Relaxed structures: F-43m GaP(110) on P21/c NdSe2(100)

5 cells of GaP(110) on 3 of NdSe2(100), with [1-11] along [011]; the film is strained by +3.6% and −2.5% in the plane and −0.8% along its normal. The learned potential PET-MAD placed the film on the substrate, for up to three pairs of terminations. DFT then relaxed up to 6 Å on each side of the interface, with the rest of the substrate held and the rest of the film rigid, and the same atoms of each slab alone.

The interface (50 Ga, 36 Nd, 50 P and 72 Se atoms), relaxed in r2SCAN+rVV10:
208
Lattice="4.1841 8.4023 0 -8.3683 8.4023 0 0 0 57.6" pbc="T T F"
Se 1.005 3.106 7.228
Se -3.096 7.308 7.231
Se 1.088 7.308 7.231
Se -3.179 11.508 7.228
Se 1.005 11.508 7.228
Se -3.096 15.71 7.231
Nd -5.103 5.233 8.105
Nd -0.919 5.233 8.105
Nd -5.356 9.436 8.103
Nd -1.172 9.436 8.103
Nd 3.012 9.436 8.103
Nd -5.103 13.635 8.105
Se -2.854 5.15 10.442
Se 1.33 5.15 10.442
Se -7.606 9.35 10.442
Se -3.422 9.35 10.442
Se 0.762 9.35 10.442
Se -2.854 13.553 10.442
Se -1.328 3.174 10.474
Se -4.947 7.375 10.472
Se -0.763 7.375 10.472
Se 3.421 7.375 10.472
Se -5.512 11.577 10.474
Se -1.328 11.577 10.474
Nd 0.924 3.096 12.84
Nd -7.2 7.298 12.84
Nd -3.016 7.298 12.84
Nd 1.168 7.298 12.84
Nd -3.261 11.499 12.84
Nd 0.924 11.499 12.84
Se -1.018 5.215 13.633
Se -5.259 9.417 13.633
Se -1.074 9.417 13.633
Se 3.11 9.417 13.633
Se -5.202 13.618 13.633
Se -1.018 13.618 13.633
Se 1.018 3.115 15.871
Se -3.11 7.316 15.871
Se 1.075 7.316 15.871
Se -3.167 11.518 15.871
Se 1.018 11.518 15.871
Se -3.11 15.719 15.871
Nd -5.108 5.234 16.664
Nd -0.924 5.234 16.664
Nd -5.353 9.436 16.664
Nd -1.168 9.436 16.664
Nd 3.016 9.436 16.664
Nd -5.108 13.637 16.664
Se -1.335 3.186 19.014
Se -2.849 5.163 18.977
Se 1.335 5.163 18.977
Se -4.941 7.387 19.014
Se -0.757 7.387 19.014
Se 3.427 7.387 19.014
Se -7.611 9.364 18.977
Se -3.427 9.364 18.977
Se 0.757 9.364 18.977
Se -5.519 11.588 19.014
Se -1.335 11.588 19.014
Se -2.849 13.565 18.977
Nd 0.924 3.114 21.326
Nd -7.2 7.315 21.326
Nd -3.016 7.315 21.326
Nd 1.168 7.315 21.326
Nd -3.26 11.517 21.326
Nd 0.924 11.517 21.326
Se -5.202 5.233 22.119
Se -1.018 5.233 22.119
Se -5.259 9.434 22.119
Se -1.075 9.434 22.119
Se 3.11 9.434 22.119
Se -5.202 13.636 22.119
Se 1.018 3.133 24.358
Se -7.294 7.334 24.358
Se -3.11 7.334 24.358
Se 1.075 7.334 24.358
Se -3.167 11.535 24.358
Se 1.018 11.536 24.358
Nd -5.108 5.252 25.151
Nd -0.924 5.252 25.151
Nd -5.353 9.454 25.151
Nd -1.168 9.454 25.151
Nd 3.016 9.454 25.151
Nd -5.108 13.655 25.151
Se -1.037 3.271 27.424
Se -4.977 7.317 27.439
Se 3.136 7.351 27.376
Se -7.512 9.543 27.366
Se 0.76 9.654 27.446
Se -2.895 13.516 27.449
Se -2.926 5.006 27.464
Se 1.297 5.237 27.525
Se -0.844 7.21 27.455
Se -3.341 9.429 27.497
Se -1.263 11.529 27.513
Se -5.424 11.695 27.6
Nd -7.23 7.417 29.363
Nd -2.885 7.192 29.623
Nd 1.095 11.486 29.615
Nd 1.069 7.455 29.652
Nd 0.93 3.012 29.791
Nd -3.377 11.531 29.784
Se 3.07 9.46 30.251
Se -1.21 9.65 30.538
Se -1.103 13.52 30.634
Se -5.036 14.116 30.6
Se -0.851 5.058 30.694
Se -5.136 9.031 30.768
P -2.497 7.121 32.682
P 0.341 2.017 32.792
P 1.034 8.531 32.754
P -4.745 11.911 32.78
P -1.626 14.097 32.793
Ga -4.679 7.8 32.919
Ga -1.223 9.037 32.935
Ga -4.009 14.089 32.883
Ga -1.954 2.098 33.047
Ga 1.409 3.924 33.341
Ga -1.812 5.861 34.549
P -2.785 3.718 34.584
Ga -0.899 12.592 34.604
Ga -7.571 9.223 34.744
P -1.916 10.483 34.669
P -4.452 15.514 34.706
P 0.53 5.487 34.758
Ga 1.621 7.549 34.757
Ga -4.216 10.878 34.784
P -5.302 8.831 34.873
P 0.114 2.065 36.627
Ga -2.188 2.522 36.588
Ga 1.166 4.165 36.634
P -2.331 7.078 36.562
P 0.989 8.806 36.635
Ga -1.317 9.221 36.594
P -4.878 12.167 36.635
P -1.511 13.804 36.571
Ga -3.819 14.262 36.607
Ga -4.631 7.489 36.656
P -2.781 3.748 38.514
P 0.566 5.428 38.514
Ga -1.743 5.858 38.515
Ga 1.604 7.539 38.515
P -5.291 8.789 38.514
Ga -7.601 9.219 38.515
P -1.944 10.47 38.514
Ga -4.253 10.9 38.515
Ga -0.906 12.58 38.515
P -4.454 15.511 38.514
P 0.148 2.067 40.421
Ga -2.161 2.497 40.421
Ga 1.186 4.178 40.421
P -2.362 7.109 40.421
Ga -4.672 7.539 40.421
P 0.985 8.789 40.421
Ga -1.325 9.219 40.421
P -4.873 12.15 40.421
P -1.526 13.83 40.421
Ga -3.835 14.261 40.421
P -2.781 3.748 42.327
P 0.566 5.428 42.327
Ga -1.743 5.858 42.328
Ga 1.604 7.539 42.328
P -5.291 8.789 42.327
Ga -7.601 9.219 42.328
P -1.944 10.47 42.327
Ga -4.253 10.9 42.328
Ga -0.906 12.58 42.328
P -4.454 15.511 42.327
P 0.148 2.067 44.234
Ga -2.161 2.497 44.234
Ga 1.186 4.178 44.234
P -2.362 7.109 44.234
Ga -4.672 7.539 44.234
P 0.985 8.789 44.234
Ga -1.325 9.219 44.234
P -4.873 12.15 44.234
P -1.526 13.83 44.234
Ga -3.835 14.261 44.234
Ga -1.735 5.849 46.117
Ga 1.612 7.529 46.117
Ga -7.593 9.21 46.117
Ga -4.246 10.89 46.117
Ga -0.898 12.571 46.117
P -2.77 3.73 46.151
P 0.577 5.41 46.151
P -5.28 8.771 46.151
P -1.933 10.451 46.151
P -4.444 15.493 46.151
P 0.146 2.077 48.03
P -2.365 7.118 48.03
P 0.983 8.799 48.03
P -4.875 12.16 48.03
P -1.528 13.84 48.03
Ga -2.16 2.503 48.114
Ga 1.188 4.184 48.114
Ga -4.67 7.545 48.114
Ga -1.323 9.225 48.114
Ga -3.833 14.266 48.114
Ga -1.571 5.521 49.518
Ga 1.776 7.202 49.518
Ga -7.429 8.882 49.518
Ga -4.081 10.563 49.518
Ga -0.734 12.243 49.518
P -2.719 3.632 50.128
P 0.628 5.312 50.128
P -5.229 8.673 50.128
P -1.882 10.354 50.128
P -4.393 15.395 50.128

The strained slab of F-43m GaP(110) alone (50 Ga and 50 P atoms), relaxed in r2SCAN+rVV10:
100
Lattice="4.1841 8.4023 0 -8.3683 8.4023 0 0 0 30.72" pbc="T T F"
P 0.22 1.938 6.606
P -2.291 6.98 6.605
P 1.055 8.661 6.608
P -4.803 12.021 6.606
P -1.455 13.702 6.605
Ga -1.98 2.147 7.217
Ga 1.367 3.828 7.217
Ga -4.49 7.189 7.215
Ga -1.144 8.87 7.217
Ga -3.654 13.911 7.216
Ga -1.732 5.851 8.621
Ga 1.615 7.531 8.623
Ga -7.589 9.211 8.622
Ga -4.242 10.893 8.622
Ga -0.894 12.574 8.621
P -2.772 3.743 8.706
P 0.573 5.424 8.705
P -5.282 8.785 8.704
P -1.936 10.467 8.705
P -4.447 15.506 8.706
P 0.169 2.036 10.584
Ga -2.143 2.474 10.619
Ga 1.203 4.155 10.618
P -2.342 7.078 10.585
Ga -4.654 7.516 10.618
P 1.004 8.759 10.585
Ga -1.308 9.197 10.618
P -4.853 12.12 10.585
P -1.505 13.8 10.585
Ga -3.818 14.238 10.619
P -2.772 3.735 12.501
P 0.575 5.415 12.501
Ga -1.734 5.845 12.501
Ga 1.613 7.526 12.501
P -5.282 8.776 12.501
Ga -7.592 9.206 12.501
P -1.935 10.457 12.501
Ga -4.244 10.887 12.501
Ga -0.897 12.567 12.501
P -4.445 15.498 12.501
P 0.157 2.054 14.408
Ga -2.152 2.485 14.408
Ga 1.195 4.165 14.408
P -2.353 7.096 14.408
Ga -4.663 7.526 14.408
P 0.994 8.776 14.408
Ga -1.315 9.206 14.408
P -4.864 12.137 14.408
P -1.516 13.818 14.408
Ga -3.826 14.248 14.408
P -2.772 3.735 16.314
P 0.575 5.415 16.314
Ga -1.734 5.845 16.314
Ga 1.613 7.526 16.314
P -5.282 8.776 16.314
Ga -7.592 9.206 16.314
P -1.935 10.457 16.314
Ga -4.244 10.887 16.314
Ga -0.897 12.567 16.314
P -4.445 15.498 16.314
P 0.157 2.054 18.221
Ga -2.152 2.485 18.221
Ga 1.195 4.165 18.221
P -2.353 7.096 18.221
Ga -4.663 7.526 18.221
P 0.994 8.776 18.221
Ga -1.315 9.206 18.221
P -4.864 12.137 18.221
P -1.516 13.818 18.221
Ga -3.826 14.248 18.221
P -2.761 3.717 20.137
P 0.586 5.397 20.137
Ga -1.726 5.836 20.104
Ga 1.621 7.517 20.104
P -5.271 8.758 20.137
Ga -7.584 9.197 20.104
P -1.924 10.439 20.137
Ga -4.237 10.877 20.104
Ga -0.889 12.558 20.104
P -4.435 15.48 20.137
P 0.155 2.064 22.017
P -2.355 7.106 22.017
P 0.992 8.786 22.017
P -4.866 12.147 22.017
P -1.518 13.828 22.017
Ga -2.151 2.49 22.1
Ga 1.197 4.171 22.1
Ga -4.661 7.532 22.1
Ga -1.314 9.212 22.1
Ga -3.824 14.254 22.1
Ga -1.562 5.508 23.504
Ga 1.786 7.189 23.504
Ga -7.42 8.869 23.504
Ga -4.072 10.55 23.504
Ga -0.725 12.23 23.504
P -2.71 3.619 24.115
P 0.637 5.299 24.115
P -5.22 8.66 24.115
P -1.873 10.341 24.115
P -4.383 15.382 24.115
